Relaxed structures: Pnma IrSi(010) on P63/m Ba4Ta2O9(10-10)

3 cells of IrSi(010) on 1 of Ba4Ta2O9(10-10), with [001] along [1-210]; the film is strained by −1.0% and −2.8% in the plane and +4.3% along its normal. The learned potential PET-MAD placed the film on the substrate, for up to three pairs of terminations. DFT then relaxed up to 6 Å on each side of the interface, with the rest of the substrate held and the rest of the film rigid, and the same atoms of each slab alone.

The interface (32 Ba, 48 Ir, 72 O, 48 Si and 16 Ta atoms), relaxed in r2SCAN+rVV10:
216
Lattice="6.0694 0 0 0 16.4172 0 0 0 50.4" pbc="T T F"
O 5.56 9.933 6.975
Ba 3.077 10.426 6.979
Ba 3.089 14.191 6.978
O 5.569 14.692 6.981
O 1.23 12.307 7.603
O 4.557 12.311 8.044
Ta 0.007 10.805 8.523
Ta 0.015 13.809 8.525
O 1.645 9.925 8.981
O 1.654 14.685 8.985
O 4.831 10.023 9.735
O 4.841 14.597 9.738
O 0.296 12.307 10.096
Ba 3.052 8.214 10.384
Ba 3.039 12.316 10.364
Ba 3.061 16.407 10.376
Ba 3.114 4.103 10.726
O 5.847 4.1 10.713
O 1.495 1.842 11.085
O 1.492 6.356 11.083
O 4.533 1.688 11.582
O 4.531 6.513 11.583
Ta 0.064 2.595 12.047
Ta 0.062 5.605 12.049
Ba 6.059 10.38 12.059
Ba 6.061 14.256 12.061
O 2.642 9.966 12.19
O 2.644 14.663 12.19
O 1.482 4.101 12.735
O 4.198 12.313 12.833
O 4.834 4.1 13.084
O 1.576 12.313 13.336
O 0.415 1.774 13.734
O 0.415 6.435 13.734
Ba 3.035 2.171 13.844
Ba 3.035 6.038 13.844
Ta 3.035 10.827 13.844
Ta 3.035 13.799 13.844
O 4.665 9.983 14.305
O 4.665 14.643 14.305
O 1.82 9.983 15.025
O 1.82 14.643 15.025
O 3.325 12.313 15.361
Ba 0 0 15.596
Ba 0 4.104 15.596
Ba 0 8.209 15.596
Ba 0 12.313 15.596
O 2.745 4.104 15.831
O 4.249 1.774 16.167
O 4.249 6.435 16.167
O 1.405 1.774 16.887
O 1.405 6.435 16.887
Ta 3.035 2.618 17.348
Ta 3.035 5.59 17.348
Ba 3.035 10.379 17.348
Ba 3.035 14.246 17.348
O 5.654 9.983 17.458
O 5.654 14.643 17.458
O 4.494 4.104 17.856
O 1.169 12.313 18.09
O 1.866 4.104 18.358
O 4.61 12.313 18.593
O 3.45 1.774 18.991
O 3.45 6.435 18.991
Ba 0 2.171 19.1
Ba 0 6.038 19.1
Ta 0 10.827 19.1
Ta 0 13.799 19.1
O 1.63 9.983 19.562
O 1.63 14.643 19.562
O 4.855 9.983 20.281
O 4.855 14.643 20.281
O 0.29 12.313 20.618
Ba 3.035 0 20.852
Ba 3.035 4.104 20.852
Ba 3.035 8.209 20.852
Ba 3.035 12.313 20.852
O 5.779 4.104 21.087
O 1.214 1.774 21.424
O 1.214 6.435 21.424
O 4.439 1.774 22.143
O 4.439 6.435 22.143
Ta 0 2.618 22.605
Ta 0 5.59 22.605
Ba 0 10.379 22.605
Ba 0 14.246 22.605
O 2.619 9.983 22.714
O 2.619 14.643 22.714
O 1.453 4.104 23.163
O 4.25 12.312 23.336
O 4.896 4.105 23.619
O 1.557 12.312 23.73
O 0.375 1.746 24.259
O 0.382 6.465 24.253
Ba 3.047 2.115 24.38
Ba 3.045 6.081 24.361
Ta 2.988 10.818 24.39
Ta 2.988 13.808 24.389
O 4.587 9.888 24.833
O 4.587 14.737 24.832
O 1.569 10.077 25.382
O 1.568 14.547 25.38
O 3.319 12.312 25.719
Ba 6.028 12.312 25.806
Ba 0.026 4.094 26.038
Ba 0.002 8.279 26.072
Ba 6.069 16.337 26.087
O 2.927 4.089 26.297
O 4.423 6.354 26.846
O 4.402 1.82 26.873
O 1.554 6.445 27.139
O 1.549 1.751 27.155
Ta 3.034 5.527 27.818
Ta 3.028 2.641 27.873
O 4.434 4.087 28.474
O 1.762 4.095 28.586
Ba 6.013 6.237 29.245
Ba 6.013 1.986 29.251
O 3.247 1.694 29.626
O 3.278 6.492 29.566
Si 2.814 1.48 31.247
Si 2.827 6.738 31.161
Si 5.301 9.664 31.563
Ir 1.335 10.633 31.577
Si 2.8 12.498 31.568
Ir 0.673 13.384 31.61
Si 5.17 15.182 31.552
Ir 1.243 16.094 31.633
Si 5.261 4.158 31.817
Ir 0.885 7.931 31.816
Ir 0.828 2.445 32.048
Ir 1.267 5.142 31.951
Ir 4.095 7.962 32.733
Ir 4.137 2.457 33.003
Ir 3.702 16.205 33.03
Ir 3.833 10.733 33.057
Ir 4.273 13.462 33.07
Ir 3.778 5.285 33.204
Si 0.003 11.725 33.202
Si 2.013 14.454 33.225
Si 5.928 0.699 33.258
Si 5.922 6.391 33.305
Si 2.055 9.174 33.36
Si 2.124 3.591 33.55
Si 2.967 7.104 34.845
Si 2.918 1.522 34.935
Si 5.062 9.846 34.939
Si 2.95 12.546 34.904
Ir 0.668 13.53 34.942
Si 5 15.244 34.896
Si 5.084 4.338 35
Ir 1.261 5.356 35.008
Ir 0.654 8.087 34.97
Ir 1.268 10.817 35.017
Ir 1.199 16.251 34.991
Ir 0.633 2.568 35.077
Ir 4.239 2.573 36.628
Ir 3.701 5.33 36.643
Ir 4.243 8.063 36.61
Ir 3.705 10.794 36.644
Ir 4.253 13.526 36.627
Si 2.019 14.484 36.643
Ir 3.677 16.247 36.628
Si 5.89 0.797 36.658
Si 2.046 3.571 36.684
Si 5.911 6.324 36.657
Si 2.039 9.042 36.673
Si 5.91 11.786 36.655
Si 2.898 1.602 38.34
Ir 0.663 2.59 38.338
Si 5.052 4.34 38.341
Ir 1.197 5.34 38.339
Si 2.898 7.074 38.34
Ir 0.663 8.062 38.338
Si 5.052 9.812 38.341
Ir 1.197 10.813 38.339
Si 2.898 12.547 38.34
Ir 0.663 13.534 38.338
Si 5.052 15.284 38.341
Ir 1.197 16.285 38.339
Ir 4.237 2.575 40.004
Ir 3.696 5.309 39.999
Ir 4.237 8.047 40.004
Ir 3.696 10.781 39.999
Ir 4.237 13.52 40.004
Ir 3.696 16.254 39.999
Si 5.944 0.843 40.062
Si 1.988 3.577 40.056
Si 5.944 6.315 40.062
Si 1.988 9.049 40.056
Si 5.944 11.788 40.062
Si 1.988 14.521 40.056
Si 2.94 1.629 41.789
Si 4.995 4.365 41.792
Si 2.94 7.101 41.789
Si 4.995 9.837 41.792
Si 2.94 12.574 41.789
Si 4.995 15.31 41.792
Ir 0.669 2.644 41.869
Ir 1.196 5.379 41.871
Ir 0.669 8.116 41.869
Ir 1.196 10.852 41.871
Ir 0.669 13.589 41.869
Ir 1.196 16.324 41.871
Si 5.793 0.908 43.359
Ir 4.243 2.731 43.388
Si 2.142 3.646 43.356
Ir 3.69 5.467 43.387
Si 5.793 6.381 43.359
Ir 4.243 8.203 43.388
Si 2.142 9.118 43.356
Ir 3.69 10.94 43.387
Si 5.793 11.853 43.359
Ir 4.243 13.676 43.388
Si 2.142 14.59 43.356
Ir 3.69 16.412 43.387

The slab of P63/m Ba4Ta2O9(10-10) alone (32 Ba, 72 O and 16 Ta atoms), relaxed in r2SCAN+rVV10:
120
Lattice="6.0694 0 0 0 16.4172 0 0 0 35.84" pbc="T T F"
O 5.56 9.933 6.67
Ba 3.077 10.426 6.674
Ba 3.089 14.191 6.673
O 5.569 14.692 6.676
O 1.23 12.307 7.299
O 4.557 12.311 7.74
Ta 0.007 10.805 8.219
Ta 0.015 13.809 8.221
O 1.645 9.925 8.677
O 1.654 14.685 8.681
O 4.831 10.023 9.431
O 4.841 14.597 9.434
O 0.296 12.307 9.791
Ba 3.052 8.214 10.079
Ba 3.039 12.316 10.059
Ba 3.061 16.407 10.072
Ba 3.114 4.103 10.421
O 5.847 4.1 10.409
O 1.495 1.842 10.78
O 1.492 6.356 10.779
O 4.533 1.688 11.278
O 4.531 6.513 11.279
Ta 0.064 2.595 11.742
Ta 0.062 5.605 11.744
Ba 6.059 10.38 11.755
Ba 6.061 14.256 11.757
O 2.642 9.966 11.885
O 2.644 14.663 11.885
O 1.482 4.101 12.431
O 4.198 12.313 12.529
O 4.834 4.1 12.78
O 1.576 12.313 13.032
O 0.415 1.774 13.43
O 0.415 6.435 13.43
Ba 3.035 2.171 13.54
Ba 3.035 6.038 13.54
Ta 3.035 10.827 13.54
Ta 3.035 13.799 13.54
O 4.665 9.983 14.001
O 4.665 14.643 14.001
O 1.82 9.983 14.72
O 1.82 14.643 14.72
O 3.325 12.313 15.057
Ba 0 0 15.292
Ba 0 4.104 15.292
Ba 0 8.209 15.292
Ba 0 12.313 15.292
O 2.745 4.104 15.526
O 4.249 1.774 15.863
O 4.249 6.435 15.863
O 1.405 1.774 16.582
O 1.405 6.435 16.582
Ta 3.035 2.618 17.044
Ta 3.035 5.59 17.044
Ba 3.035 10.379 17.044
Ba 3.035 14.246 17.044
O 5.654 9.983 17.154
O 5.654 14.643 17.154
O 4.494 4.104 17.551
O 1.169 12.313 17.786
O 1.866 4.104 18.054
O 4.61 12.313 18.288
O 3.45 1.774 18.686
O 3.45 6.435 18.686
Ba 0 2.171 18.796
Ba 0 6.038 18.796
Ta 0 10.827 18.796
Ta 0 13.799 18.796
O 1.63 9.983 19.257
O 1.63 14.643 19.257
O 4.855 9.983 19.977
O 4.855 14.643 19.977
O 0.29 12.313 20.313
Ba 3.035 0 20.548
Ba 3.035 4.104 20.548
Ba 3.035 8.209 20.548
Ba 3.035 12.313 20.548
O 5.779 4.104 20.783
O 1.214 1.774 21.119
O 1.214 6.435 21.119
O 4.439 1.774 21.839
O 4.439 6.435 21.839
Ta 0 2.618 22.3
Ta 0 5.59 22.3
Ba 0 10.379 22.3
Ba 0 14.246 22.3
O 2.619 9.983 22.41
O 2.619 14.643 22.41
O 1.446 4.104 22.837
O 4.261 12.313 23.061
O 4.893 4.105 23.313
O 1.558 12.313 23.409
O 0.397 1.762 23.957
O 0.396 6.447 23.957
Ba 3.048 2.173 24.077
Ba 3.047 6.038 24.075
Ta 2.971 10.81 24.093
Ta 2.971 13.816 24.093
O 4.573 9.903 24.56
O 4.574 14.721 24.561
O 1.546 10.069 25.075
O 1.547 14.558 25.076
O 3.274 12.313 25.432
Ba 5.978 12.313 25.412
Ba 6.052 0.005 25.755
Ba 0.001 4.106 25.753
Ba 6.052 8.204 25.756
O 2.745 4.106 26.054
O 4.307 1.843 26.426
O 4.299 6.372 26.422
O 1.408 1.722 27.142
O 1.402 6.488 27.145
Ta 3.032 2.61 27.615
Ta 3.031 5.603 27.615
O 4.541 4.108 28.109
O 1.807 4.105 28.528
Ba 6.019 2.211 29.122
Ba 6.018 6 29.127
O 3.528 1.728 29.171
O 3.527 6.487 29.169

The strained slab of Pnma IrSi(010) alone (48 Ir and 48 Si atoms), relaxed in r2SCAN+rVV10:
96
Lattice="6.0694 0 0 0 16.4172 0 0 0 25.6" pbc="T T F"
Si 2.77 1.518 6.947
Ir 0.656 2.41 6.93
Si 5.181 4.253 6.946
Ir 1.224 5.147 6.931
Si 2.77 6.99 6.947
Ir 0.656 7.882 6.93
Si 5.181 9.726 6.946
Ir 1.224 10.619 6.931
Si 2.77 12.463 6.947
Ir 0.656 13.355 6.93
Si 5.181 15.198 6.946
Ir 1.224 16.091 6.931
Ir 4.241 2.553 8.428
Ir 3.709 5.289 8.427
Ir 4.241 8.025 8.428
Ir 3.709 10.762 8.427
Ir 4.241 13.498 8.428
Ir 3.709 16.234 8.427
Si 5.977 0.8 8.536
Si 1.973 3.536 8.535
Si 5.977 6.272 8.536
Si 1.973 9.008 8.535
Si 5.977 11.745 8.536
Si 1.973 14.481 8.535
Si 2.91 1.59 10.237
Si 5.042 4.327 10.236
Si 2.91 7.062 10.237
Si 5.042 9.8 10.236
Si 2.91 12.534 10.237
Si 5.042 15.272 10.236
Ir 0.664 2.589 10.269
Ir 1.219 5.325 10.268
Ir 0.664 8.061 10.269
Ir 1.219 10.797 10.267
Ir 0.664 13.534 10.269
Ir 1.219 16.27 10.267
Ir 4.257 2.562 11.934
Ir 3.697 5.297 11.94
Ir 4.257 8.035 11.934
Ir 3.697 10.769 11.94
Ir 4.257 13.507 11.934
Ir 3.697 16.242 11.94
Si 5.925 0.808 11.952
Si 2.026 3.545 11.957
Si 5.925 6.281 11.952
Si 2.026 9.017 11.957
Si 5.925 11.753 11.952
Si 2.026 14.49 11.957
Si 2.908 1.584 13.65
Ir 0.673 2.572 13.649
Ir 1.207 5.322 13.649
Si 2.908 7.056 13.65
Ir 0.673 8.044 13.649
Ir 1.207 10.795 13.649
Si 2.908 12.529 13.65
Ir 0.673 13.517 13.649
Ir 1.207 16.267 13.649
Si 5.062 4.322 13.652
Si 5.062 9.794 13.652
Si 5.062 15.267 13.652
Ir 4.247 2.557 15.314
Ir 3.706 5.291 15.309
Ir 4.247 8.029 15.314
Ir 3.706 10.763 15.309
Ir 4.247 13.502 15.314
Ir 3.706 16.236 15.309
Si 5.954 0.825 15.372
Si 1.998 3.559 15.366
Si 5.954 6.297 15.372
Si 1.998 9.031 15.366
Si 5.954 11.77 15.372
Si 1.998 14.503 15.366
Si 2.95 1.611 17.099
Si 5.005 4.347 17.102
Si 2.95 7.083 17.099
Si 5.005 9.819 17.102
Si 2.95 12.556 17.099
Si 5.005 15.292 17.102
Ir 0.679 2.626 17.179
Ir 1.206 5.361 17.181
Ir 0.679 8.098 17.179
Ir 1.206 10.834 17.181
Ir 0.679 13.571 17.179
Ir 1.206 16.306 17.181
Si 5.803 0.89 18.669
Ir 4.253 2.713 18.698
Si 2.152 3.628 18.666
Ir 3.7 5.449 18.697
Si 5.803 6.363 18.669
Ir 4.253 8.185 18.698
Si 2.152 9.1 18.666
Ir 3.7 10.922 18.697
Si 5.803 11.835 18.669
Ir 4.253 13.658 18.698
Si 2.152 14.572 18.666
Ir 3.7 16.394 18.697
